Relaxed structures from a DFT study of these cases:
- a C vacancy near the interface of SiO2 on the polar faces of 4H-SiC
- a C vacancy with 4 N in place of 4 Si beside it near the interface of SiO2 on the polar faces of 4H-SiC

They can include metastable forms and reference structures, such as a clean host or a free molecule. Learned potentials proposed many of the starting structures, and made any amorphous part.

A periodic cell (C90H8N4O63Si116, charge +2), relaxed in r2SCAN:
281
Lattice="11.0972 0 0 -0.4268 11.089 0 -0.8096 0.6209 25.9901" pbc="T T T"
C 4.05 4.658 0.514
C 3.158 7.652 0.641
C 4.926 1.655 0.652
C 0.961 5.327 0.75
C 6.147 6.89 0.715
C 8.267 9.053 0.718
C 10.837 0.138 0.779
C 7.95 1.067 0.751
C 1.872 2.406 0.775
C 10.001 3.076 0.806
C 7.024 3.919 0.794
C 9.176 6.095 0.837
C 0.173 8.315 0.829
C 5.294 9.84 0.797
C 2.305 10.588 0.773
Si 3.616 2.921 1.23
Si 2.745 5.879 1.178
Si 6.585 2.202 1.35
Si 5.726 5.159 1.299
Si 4.866 8.111 1.342
Si 7.024 10.347 1.276
Si 1.444 0.686 1.389
Si 0.593 3.602 1.399
Si 8.728 4.345 1.405
Si 7.842 7.349 1.365
Si 1.886 8.846 1.356
Si 9.971 9.527 1.392
Si 4.023 11.068 1.365
Si 9.622 1.39 1.51
Si -0.234 6.611 1.457
C 2.741 5.871 3.149
C 6.584 2.18 3.244
C 3.609 2.924 3.169
C 5.717 5.144 3.21
C 4.867 8.103 3.239
C 7.023 10.339 3.208
C 1.451 0.693 3.279
C 0.608 3.631 3.291
C 8.726 4.385 3.289
C -0.229 6.598 3.32
C 7.863 7.348 3.26
C 1.894 8.834 3.258
C 9.988 9.549 3.287
C 4.024 11.064 3.252
C 9.589 1.413 3.357
Si 3.169 1.204 3.85
Si 5.299 3.417 3.832
Si 2.333 4.15 3.829
Si 4.438 6.373 3.837
Si 6.161 0.459 3.856
Si 0.197 1.917 3.945
Si 8.284 2.66 3.9
Si 10.438 4.868 3.913
Si 7.425 5.623 3.869
Si 1.491 7.1 3.873
Si 9.571 7.831 3.906
Si 6.579 8.603 3.851
Si 3.596 9.339 3.876
Si 0.608 10.054 3.9
Si 8.71 10.776 3.916
C 5.302 3.417 5.737
C 6.161 0.454 5.759
C 3.165 1.198 5.756
C 0.183 1.913 5.845
C 8.278 2.659 5.798
C 2.34 4.145 5.757
C 10.439 4.869 5.807
C 7.428 5.624 5.777
C 4.444 6.383 5.76
C 1.493 7.103 5.789
C 9.574 7.833 5.8
C 6.576 8.603 5.771
C 3.599 9.348 5.787
C 0.61 10.058 5.815
C 8.702 10.78 5.817
Si 1.481 0.693 6.439
Si 9.547 1.419 6.41
Si 6.555 2.175 6.363
Si 3.618 2.903 6.365
Si 0.645 3.645 6.406
Si 8.717 4.386 6.384
Si 5.708 5.141 6.371
Si 2.761 5.859 6.404
Si -0.221 6.605 6.389
Si 7.851 7.359 6.378
Si 4.868 8.115 6.394
Si 1.907 8.836 6.418
Si 9.995 9.558 6.419
Si 6.988 10.317 6.419
Si 4.029 11.082 6.377
C 4.511 0.201 8.285
C 9.499 1.423 8.316
C 6.347 2.135 8.287
C 3.775 2.748 8.272
C 0.693 3.624 8.302
C 8.71 4.356 8.276
C 5.692 5.152 8.279
C 2.773 5.81 8.318
C -0.214 6.61 8.275
C 7.839 7.37 8.266
C 4.857 8.158 8.31
C 1.94 8.858 8.329
C 9.99 9.569 8.319
C 1.481 0.696 8.378
C 6.973 10.333 8.371
N 4.883 1.698 8.627
Si 9.144 6.147 8.841
Si 7.742 0.993 8.926
Si 10.047 3.122 8.862
Si 6.934 3.897 8.855
Si 1.052 5.361 8.928
Si 6.131 6.886 8.902
Si 3.186 7.57 8.941
Si 0.201 8.347 8.921
Si 8.268 9.084 8.926
Si -0.688 11.297 8.933
Si 2.021 2.408 8.983
Si 4.037 4.517 8.959
Si 5.236 9.917 8.99
Si 2.42 10.614 8.988
N 7.032 4.069 10.586
C 10.034 3.116 10.725
C 9.148 6.157 10.696
C 1.027 5.365 10.839
C 6.107 6.821 10.797
C 3.169 7.536 10.845
C 0.176 8.335 10.813
C 8.228 9.088 10.829
C -0.627 11.314 10.826
C 2.071 2.533 10.939
C 3.946 4.439 10.923
C 2.534 10.51 10.937
C 7.741 1.025 10.99
C 5.102 9.86 10.967
Si 8.696 4.394 11.076
Si 5.753 5.029 11.343
Si 1.602 0.724 11.433
Si -0.27 6.59 11.409
Si 7.835 7.296 11.41
Si 1.9 8.783 11.45
Si 9.998 9.572 11.428
Si 9.672 1.478 11.526
Si 0.61 3.653 11.473
Si 2.741 5.815 11.476
Si 4.849 8.031 11.502
Si 6.894 10.225 11.524
N 3.381 3.103 11.589
N 3.949 10.659 11.629
C 7.038 1.729 11.9
C 8.701 4.317 12.804
C 6.612 2.051 13.141
C 3.521 2.932 13.145
C 5.83 5.028 13.198
C 3.975 10.863 13.168
C 1.451 0.66 13.251
C -0.312 6.528 13.311
C 7.877 7.243 13.307
C 1.846 8.755 13.313
C 9.996 9.555 13.29
C 0.536 3.622 13.409
C 2.759 5.842 13.372
C 4.903 7.997 13.435
C 7.001 10.225 13.374
C 9.589 1.441 13.472
Si 5.281 3.368 13.737
Si 3.161 1.12 13.778
Si 10.177 4.795 13.832
Si 7.61 5.413 13.795
Si 8.43 2.895 13.903
Si 4.537 6.231 13.91
Si 1.393 7.044 13.934
Si 9.574 7.805 13.87
Si 0.614 10.028 13.895
Si 5.653 11.367 13.901
Si 0.256 1.875 14.025
Si 2.217 4.188 14.024
Si 6.639 8.463 14.02
Si 3.518 9.131 14.047
Si 8.719 10.752 13.971
C 8.682 4.393 15.152
O 3.051 1.038 15.428
O 5.401 3.429 15.376
H 1.228 7.111 15.381
O 5.932 0.481 15.485
O 4.837 6.011 15.507
O 9.531 7.94 15.493
O 0.723 10.228 15.524
O 1.965 4.422 15.638
O 6.987 8.534 15.637
O 8.71 10.512 15.59
O 0.526 1.671 15.662
O 3.322 8.892 15.662
Si 1.657 0.552 16.183
H 8.669 4.415 16.237
Si 8.488 8.997 16.171
Si 5.178 4.694 16.409
Si 6.178 0.724 17.087
H 10.453 1.72 17.134
Si 2.419 5.038 17.088
O 2.516 6.65 17.062
Si 3.082 8.172 17.129
O 7.436 1.73 17.237
O 3.881 4.379 17.308
O 6.314 5.012 17.5
O 4.862 1.435 17.712
O 8.808 8.96 17.718
O 6.041 10.356 17.74
O 4.543 8.133 17.79
O 1.386 11.472 17.771
O 9.987 1.418 17.922
O 2.047 9.007 18.045
Si 8.591 2.092 18.338
O 1.53 4.521 18.326
O 8.761 3.717 18.43
O 8.985 6.439 18.626
Si 5.609 9.03 18.597
Si 8.437 7.943 18.924
Si 1.511 10.276 18.913
O 6.821 8.03 18.965
Si 4.543 2.159 19.145
Si 5.905 4.945 19.123
O 2.985 2.545 19.304
O 5.476 3.424 19.412
Si 8.728 5.025 19.403
H 4.861 5.903 19.472
O 0.073 10.048 19.603
O 8.117 1.428 19.733
Si 1.882 3.657 19.677
O 7.235 5.19 20.003
O 4.949 9.531 19.964
O 2.556 10.567 20.131
O 0.518 2.954 20.19
O 4.986 1.098 20.262
O 9.105 8.525 20.256
O 9.791 4.821 20.59
Si 4.097 10.7 20.662
Si -0.987 9.681 20.781
O 2.418 4.625 20.886
Si 8.638 1.135 21.241
O 9.22 10.95 21.246
Si -0.535 3.566 21.279
O 9.497 2.438 21.698
O 1.044 6.685 21.759
O -0.195 9.039 22.041
O 7.329 0.903 22.184
Si 1.628 5.229 22.181
O 4.527 10.621 22.219
O 0.377 4.202 22.48
Si 0.204 7.652 22.753
Si 5.609 11.508 23.062
O 9.967 6.83 23.219
O 2.507 5.479 23.519
O 5.186 1.557 23.805
O 1.152 7.937 24.043
O 8.82 4.5 24.125
O 4.153 3.722 24.249
O 9.748 2.066 24.331
O 5.061 6.024 24.32
O 3.933 8.225 24.287
O 6.675 8.267 24.298
O 8.703 10.401 24.348
O 6.155 10.677 24.324
O -0.014 11.273 24.347
O 2.604 1.626 24.386
O 2.376 10.152 24.352
Si 9.585 5.915 24.489
Si 3.673 5.19 24.61
Si 4.075 2.219 24.748
Si 5.312 7.543 24.831
Si 2.434 8.595 24.774
Si 7.312 9.693 24.849
Si 1.486 11.355 24.915
Si 9.618 11.658 24.897
Si 8.783 3.156 25.06
O 7.428 2.173 25.343
O -0.101 5.691 25.311
O 8.553 6.807 25.381
H 0.972 3.038 25.67
H 6.248 4.533 25.688
H -0.659 8.886 25.723
H 4.455 10.47 25.694

A periodic cell (C90H8N4O63Si116, charge +2), relaxed in r2SCAN:
281
Lattice="11.0972 0 0 -0.4268 11.089 0 -0.8096 0.6209 25.9901" pbc="T T T"
C 4.056 4.653 0.517
C 3.165 7.649 0.64
C 4.933 1.65 0.659
C 0.968 5.323 0.746
C 6.152 6.884 0.72
C 8.274 9.049 0.719
C 10.847 0.136 0.783
C 7.957 1.064 0.756
C 1.88 2.403 0.78
C 10.006 3.073 0.805
C 7.028 3.914 0.799
C 9.182 6.091 0.833
C 0.181 8.312 0.827
C 5.3 9.838 0.803
C 2.313 10.585 0.777
Si 3.624 2.918 1.236
Si 2.75 5.876 1.176
Si 5.73 5.152 1.304
Si 4.872 8.106 1.343
Si 7.032 10.342 1.276
Si 1.454 0.684 1.395
Si 6.59 2.199 1.358
Si 0.598 3.6 1.396
Si 8.734 4.341 1.402
Si 7.848 7.343 1.364
Si 1.893 8.843 1.355
Si 9.979 9.523 1.391
Si 4.029 11.066 1.372
Si 9.631 1.387 1.509
Si -0.227 6.608 1.452
C 2.746 5.871 3.146
C 3.613 2.923 3.181
C 5.72 5.134 3.22
C 4.873 8.097 3.241
C 7.033 10.332 3.209
C 1.466 0.693 3.289
C 6.588 2.177 3.258
C 0.611 3.629 3.287
C 8.73 4.38 3.287
C -0.223 6.595 3.315
C 7.87 7.341 3.259
C 1.902 8.832 3.257
C 9.998 9.545 3.286
C 4.03 11.063 3.265
C 9.598 1.409 3.357
Si 2.331 4.154 3.828
Si 4.441 6.367 3.839
Si 6.588 8.595 3.85
Si 6.173 0.449 3.856
Si 3.18 1.21 3.869
Si 0.206 1.916 3.944
Si 8.294 2.655 3.898
Si 5.298 3.409 3.853
Si 10.44 4.867 3.908
Si 7.429 5.616 3.869
Si 1.495 7.1 3.87
Si 9.578 7.827 3.903
Si 3.603 9.334 3.877
Si 0.618 10.052 3.901
Si 8.721 10.771 3.915
C 2.331 4.157 5.745
C 6.181 0.434 5.761
C 3.185 1.213 5.799
C 0.198 1.912 5.841
C 8.29 2.649 5.797
C 5.295 3.397 5.783
C 10.435 4.871 5.8
C 7.429 5.613 5.776
C 4.448 6.374 5.761
C 1.493 7.11 5.784
C 9.579 7.83 5.795
C 6.586 8.591 5.769
C 3.61 9.343 5.791
C 0.623 10.06 5.814
C 8.717 10.772 5.814
Si 1.494 0.692 6.442
Si 9.568 1.409 6.407
Si 6.576 2.146 6.354
Si 3.586 2.936 6.405
Si 0.635 3.652 6.403
Si 8.718 4.379 6.385
Si 5.712 5.13 6.376
Si 2.755 5.871 6.403
Si -0.219 6.605 6.387
Si 7.859 7.346 6.377
Si 4.881 8.102 6.393
Si 1.915 8.839 6.423
Si 10.01 9.552 6.418
Si 7.012 10.296 6.424
Si 4.056 11.072 6.369
N 3.493 3.016 8.201
C 9.555 1.404 8.304
C 6.432 2.045 8.305
C 0.646 3.641 8.295
C 8.7 4.341 8.272
C 5.673 5.09 8.277
C 2.755 5.856 8.315
C -0.216 6.613 8.269
C 7.846 7.342 8.262
C 4.876 8.117 8.306
C 1.956 8.874 8.332
C 10.019 9.563 8.313
C 4.169 11.232 8.312
C 1.547 0.718 8.369
C 7.011 10.297 8.369
C 5.289 1.322 8.791
Si 9.15 6.129 8.842
Si 10.038 3.117 8.866
Si 6.952 3.865 8.872
Si 3.975 4.546 8.931
Si 1.04 5.371 8.927
Si 6.14 6.84 8.906
Si 3.187 7.579 8.947
Si 0.217 8.341 8.924
Si 8.299 9.053 8.928
Si -0.634 11.29 8.934
Si 7.856 0.929 8.974
Si 1.986 2.468 8.951
Si 5.302 9.824 9.02
Si 2.456 10.603 9.015
N 7.042 4.043 10.586
C 10.039 3.096 10.722
C 9.157 6.136 10.693
C 1.03 5.355 10.832
C 6.118 6.795 10.792
C 3.182 7.527 10.844
C 0.191 8.318 10.81
C 8.249 9.067 10.825
C -0.588 11.299 10.817
C 2.082 2.533 10.906
C 3.939 4.417 10.89
C 2.563 10.496 10.941
C 7.815 1.006 10.979
C 5.131 9.826 10.971
Si 8.71 4.371 11.081
Si 5.754 5.004 11.336
Si 1.623 0.714 11.421
Si -0.264 6.575 11.412
Si 7.847 7.277 11.412
Si 10.02 9.56 11.425
Si 9.673 1.442 11.522
Si 0.609 3.64 11.465
Si 2.743 5.804 11.469
Si 4.864 8.009 11.511
Si 1.914 8.77 11.454
Si 6.931 10.229 11.521
N 3.371 3.103 11.571
N 3.97 10.627 11.629
C 6.928 1.725 11.774
C 8.702 4.295 12.802
C 6.614 2.039 13.091
C 3.517 2.924 13.13
C 1.466 0.651 13.238
C 5.827 5.008 13.184
C 3.995 10.845 13.167
C -0.305 6.508 13.309
C 7.884 7.227 13.304
C 1.859 8.742 13.312
C 10.01 9.54 13.284
C 0.54 3.606 13.397
C 2.767 5.826 13.36
C 4.915 7.979 13.435
C 7.018 10.214 13.368
C 9.601 1.422 13.465
Si 5.292 3.331 13.704
Si 3.176 1.108 13.765
Si 10.172 4.77 13.833
Si 7.612 5.391 13.79
Si 8.4 2.853 13.884
Si 4.545 6.21 13.902
Si 1.401 7.028 13.927
Si 9.584 7.788 13.866
Si 0.627 10.017 13.886
Si 5.677 11.379 13.878
Si 0.261 1.86 14.014
Si 2.221 4.169 14.01
Si 6.651 8.454 14.015
Si 3.533 9.121 14.044
Si 8.733 10.742 13.965
C 8.684 4.37 15.14
O 5.407 3.402 15.35
O 3.066 1.029 15.416
H 1.244 7.093 15.375
O 5.95 0.48 15.468
O 4.842 5.985 15.498
O 9.543 7.927 15.488
O 0.738 10.22 15.513
O 1.969 4.412 15.626
O 7 8.524 15.632
O 8.727 10.499 15.585
O 0.539 1.66 15.652
O 3.334 8.877 15.659
Si 1.672 0.544 16.171
H 8.668 4.395 16.226
Si 8.501 8.986 16.165
Si 5.186 4.66 16.387
Si 6.186 0.716 17.07
H 10.454 1.695 17.117
Si 2.431 5.02 17.075
O 2.533 6.633 17.058
Si 3.095 8.156 17.124
O 7.443 1.722 17.235
O 3.888 4.349 17.29
O 6.322 4.98 17.479
O 4.869 1.423 17.703
O 8.822 8.95 17.713
O 6.048 10.347 17.727
O 4.556 8.119 17.786
O 1.401 11.459 17.761
O 9.996 1.405 17.915
O 2.059 8.991 18.041
Si 8.602 2.081 18.331
O 1.544 4.51 18.319
O 8.774 3.704 18.429
O 8.996 6.43 18.624
Si 5.62 9.023 18.586
Si 8.449 7.934 18.917
Si 1.523 10.263 18.903
O 6.834 8.025 18.96
Si 4.55 2.147 19.134
Si 5.91 4.929 19.101
O 2.992 2.531 19.301
O 5.481 3.412 19.406
Si 8.734 5.015 19.396
H 4.867 5.891 19.44
O 0.086 10.039 19.596
O 8.131 1.417 19.73
Si 1.891 3.646 19.669
O 7.237 5.181 19.986
O 4.962 9.524 19.955
O 2.566 10.556 20.124
O 0.524 2.948 20.184
O 4.995 1.089 20.255
O 9.117 8.516 20.251
O 9.79 4.812 20.591
Si 4.108 10.691 20.651
Si -0.975 9.673 20.773
O 2.426 4.612 20.882
Si 8.65 1.125 21.236
O 9.233 10.941 21.245
Si -0.529 3.559 21.273
O 9.508 2.428 21.699
O 1.057 6.676 21.759
O -0.183 9.031 22.035
O 7.34 0.894 22.183
Si 1.637 5.216 22.176
O 4.536 10.612 22.211
O 0.382 4.194 22.476
Si 0.215 7.645 22.747
Si 5.617 11.499 23.055
O 9.978 6.825 23.216
O 2.515 5.462 23.518
O 5.192 1.545 23.805
O 1.162 7.931 24.04
O 8.824 4.496 24.125
O 9.749 2.06 24.334
O 4.173 3.717 24.258
O 5.066 6.021 24.323
O 3.942 8.224 24.289
O 6.683 8.26 24.304
O 6.162 10.67 24.322
O 2.612 1.626 24.392
O 2.383 10.15 24.354
O 8.712 10.397 24.353
O -0.005 11.272 24.35
Si 9.594 5.91 24.485
Si 3.68 5.182 24.61
Si 4.088 2.212 24.75
Si 5.318 7.539 24.833
Si 2.441 8.592 24.771
Si 7.319 9.689 24.848
Si 1.494 11.354 24.917
Si 9.626 11.655 24.899
Si 8.785 3.152 25.059
O 7.427 2.174 25.348
O -0.093 5.683 25.308
O 8.565 6.804 25.379
H 0.985 3.033 25.674
H 6.247 4.524 25.693
H -0.65 8.885 25.721
H 4.457 10.471 25.699

A periodic cell (C90H8N4O63Si116, charge +2), relaxed in r2SCAN:
281
Lattice="11.0972 0 0 -0.4268 11.089 0 -0.8096 0.6209 25.9901" pbc="T T T"
C 4.052 4.637 0.523
C 3.161 7.629 0.648
C 4.927 1.634 0.657
C 6.149 6.867 0.723
C 8.268 9.031 0.719
C 10.839 0.116 0.781
C 7.953 1.045 0.754
C 1.874 2.385 0.782
C 10.004 3.055 0.812
C 7.026 3.897 0.8
C 0.965 5.306 0.759
C 9.179 6.073 0.845
C 0.175 8.291 0.837
C 5.297 9.816 0.802
C 2.306 10.564 0.778
Si 3.618 2.899 1.236
Si 2.749 5.857 1.188
Si 5.729 5.136 1.306
Si 7.027 10.323 1.279
Si 1.446 0.663 1.392
Si 6.587 2.179 1.353
Si 0.595 3.581 1.406
Si 8.731 4.322 1.411
Si 7.844 7.326 1.37
Si 4.868 8.086 1.35
Si 1.888 8.822 1.363
Si 9.973 9.504 1.393
Si 4.025 11.044 1.367
Si 9.625 1.368 1.512
Si -0.231 6.588 1.467
C 6.586 2.156 3.249
C 3.611 2.901 3.175
C 5.721 5.12 3.219
C 2.748 5.847 3.164
C 4.87 8.075 3.25
C 7.027 10.314 3.21
C 1.454 0.669 3.282
C 0.61 3.61 3.3
C 8.727 4.361 3.297
C -0.226 6.572 3.333
C 7.866 7.323 3.268
C 1.897 8.808 3.265
C 9.991 9.525 3.29
C 4.026 11.038 3.255
C 9.592 1.391 3.361
Si 5.3 3.394 3.837
Si 2.336 4.126 3.838
Si 6.163 0.432 3.855
Si 3.172 1.18 3.853
Si 0.202 1.894 3.947
Si 8.287 2.635 3.904
Si 10.436 4.843 3.926
Si 7.427 5.597 3.879
Si 4.446 6.344 3.854
Si 1.495 7.075 3.884
Si 9.574 7.807 3.912
Si 6.582 8.579 3.857
Si 3.599 9.313 3.883
Si 0.611 10.03 3.904
Si 8.713 10.753 3.918
C 5.303 3.392 5.743
C 6.161 0.424 5.753
C 3.168 1.174 5.758
C 0.19 1.891 5.843
C 8.279 2.633 5.804
C 2.344 4.121 5.767
C 10.433 4.841 5.829
C 7.431 5.597 5.796
C 4.458 6.348 5.79
C 1.497 7.074 5.8
C 9.577 7.809 5.806
C 6.58 8.579 5.776
C 3.603 9.317 5.795
C 0.614 10.034 5.818
C 8.706 10.758 5.816
Si 1.484 0.671 6.44
Si 9.557 1.396 6.409
Si 6.552 2.142 6.355
Si 3.62 2.876 6.374
Si 0.649 3.62 6.413
Si 8.707 4.354 6.404
Si 5.723 5.099 6.399
Si 2.766 5.832 6.419
Si -0.22 6.581 6.398
Si 7.853 7.339 6.385
Si 4.877 8.089 6.408
Si 1.909 8.811 6.425
Si 9.998 9.537 6.421
Si 6.993 10.296 6.422
Si 4.031 11.055 6.378
C 9.517 1.407 8.3
C 6.348 2.082 8.259
C 3.78 2.721 8.282
C 0.701 3.607 8.308
C 8.691 4.317 8.33
C 2.782 5.786 8.334
C -0.217 6.584 8.284
C 7.84 7.348 8.272
C 4.868 8.126 8.323
C 1.939 8.833 8.333
C 9.991 9.549 8.317
C 4.081 11.257 8.28
C 1.484 0.677 8.377
C 5.722 5.089 8.359
C 6.977 10.315 8.362
N 4.885 1.66 8.646
Si 9.138 6.129 8.845
Si 7.768 0.974 8.944
Si 10.066 3.093 8.869
Si 6.932 3.767 8.875
Si 1.056 5.343 8.94
Si 6.142 6.853 8.919
Si 0.196 8.328 8.925
Si 8.265 9.074 8.929
Si -0.685 11.28 8.929
Si 2.025 2.387 8.991
Si 4.034 4.486 8.987
Si 3.191 7.552 8.951
Si 5.243 9.899 8.992
Si 2.417 10.593 8.987
C 10.068 3.104 10.732
C 9.117 6.141 10.694
N 6.984 3.622 10.812
C 6.122 6.754 10.806
C 0.16 8.326 10.815
C 8.203 9.115 10.825
C -0.639 11.314 10.818
C 7.716 1.138 10.911
C 2.071 2.53 10.949
C 1.027 5.364 10.85
C 3.174 7.538 10.853
C 2.521 10.508 10.926
C 3.928 4.416 10.952
C 5.104 9.873 10.955
Si 8.79 4.37 11.113
Si 1.587 0.721 11.434
Si 5.693 5.001 11.426
Si -0.276 6.586 11.425
Si 7.826 7.319 11.422
Si 9.982 9.578 11.424
Si 9.622 1.468 11.504
Si 0.625 3.653 11.495
Si 2.732 5.831 11.499
Si 4.857 8.038 11.512
Si 1.891 8.787 11.452
Si 6.898 10.365 11.492
C 7.001 2.271 11.565
N 3.37 3.111 11.616
N 3.933 10.661 11.604
C 8.707 4.364 12.821
C 6.6 2.196 13.002
C 3.985 10.916 13.14
C 1.44 0.682 13.249
C 3.507 2.964 13.178
C 5.807 5.085 13.242
C -0.317 6.55 13.321
C 7.869 7.285 13.307
C 1.848 8.787 13.311
C 9.989 9.581 13.283
C 7.001 10.293 13.346
C 0.527 3.645 13.422
C 2.752 5.871 13.39
C 4.902 8.041 13.434
C 9.563 1.473 13.451
Si 6.121 0.444 13.78
Si 3.156 1.146 13.776
Si 5.293 3.403 13.754
Si 7.603 5.46 13.807
Si 8.362 2.912 13.868
Si 10.169 4.819 13.866
Si 4.525 6.289 13.934
Si 1.387 7.082 13.941
Si 9.569 7.837 13.869
Si 0.605 10.052 13.891
Si 0.233 1.894 14.018
Si 2.208 4.213 14.042
Si 6.634 8.538 14.002
Si 3.528 9.194 14.034
Si 8.706 10.792 13.954
C 8.655 4.417 15.15
O 5.966 0.654 15.382
O 3.039 1.047 15.425
O 5.399 3.486 15.397
H 1.211 7.152 15.386
O 4.825 6.072 15.528
O 9.527 7.971 15.49
O 0.708 10.245 15.521
O 6.991 8.591 15.617
O 3.318 8.937 15.649
O 8.718 10.555 15.575
O 0.508 1.687 15.654
O 1.955 4.448 15.654
Si 1.64 0.571 16.177
H 8.618 4.423 16.235
Si 8.492 9.044 16.159
Si 5.174 4.752 16.423
Si 6.173 0.8 17.004
H 10.435 1.739 17.119
Si 2.411 5.083 17.096
O 2.499 6.694 17.05
Si 3.074 8.214 17.112
O 7.441 1.781 17.228
O 3.876 4.437 17.322
O 6.311 5.078 17.509
O 6.003 10.406 17.627
O 4.865 1.497 17.671
O 8.827 9.009 17.705
O 4.537 8.165 17.768
O 1.366 11.501 17.767
O 9.987 1.46 17.925
O 2.045 9.045 18.036
Si 8.587 2.128 18.338
O 1.523 4.573 18.337
O 8.751 3.754 18.442
Si 5.608 9.095 18.528
O 8.98 6.482 18.625
Si 8.435 7.99 18.904
O 6.821 8.096 18.909
Si 1.507 10.308 18.909
Si 4.547 2.208 19.111
Si 5.903 4.997 19.132
O 2.986 2.585 19.277
O 5.478 3.472 19.398
Si 8.726 5.068 19.407
H 4.86 5.951 19.492
O 0.079 10.067 19.615
O 8.12 1.45 19.731
Si 1.883 3.688 19.673
O 4.973 9.609 19.902
O 7.234 5.24 20.012
O 2.561 10.605 20.117
O 4.985 1.15 20.234
O 0.518 2.984 20.185
O 9.085 8.569 20.247
O 9.794 4.859 20.59
Si 4.108 10.749 20.626
Si -0.991 9.704 20.785
O 2.425 4.64 20.893
Si 8.643 1.162 21.239
Si -0.537 3.597 21.273
O 9.233 10.984 21.256
O 9.493 2.473 21.694
O 1.049 6.7 21.765
O -0.215 9.039 22.045
O 7.338 0.925 22.188
Si 1.632 5.242 22.185
O 4.538 10.647 22.183
O 0.376 4.221 22.481
Si 0.196 7.656 22.757
Si 5.617 11.51 23.053
O 9.968 6.821 23.227
O 2.509 5.487 23.528
O 5.194 1.544 23.82
O 8.83 4.482 24.132
O 1.14 7.939 24.051
O 4.132 3.703 24.248
O 9.754 2.044 24.332
O 5.066 5.998 24.332
O 3.932 8.196 24.292
O 6.676 8.243 24.304
O 6.157 10.652 24.302
O 2.603 1.603 24.391
O 2.392 10.134 24.361
O 8.704 10.379 24.352
O -0.01 11.244 24.352
Si 9.593 5.9 24.495
Si 3.67 5.175 24.616
Si 4.073 2.201 24.752
Si 5.313 7.519 24.837
Si 2.436 8.575 24.779
Si 7.31 9.673 24.845
Si 1.489 11.331 24.919
Si 9.621 11.635 24.898
Si 8.791 3.135 25.062
O 7.436 2.151 25.347
O -0.094 5.676 25.319
O 8.559 6.787 25.39
H 0.973 3.019 25.676
H 6.251 4.513 25.695
H -0.655 8.857 25.731
H 4.458 10.442 25.698
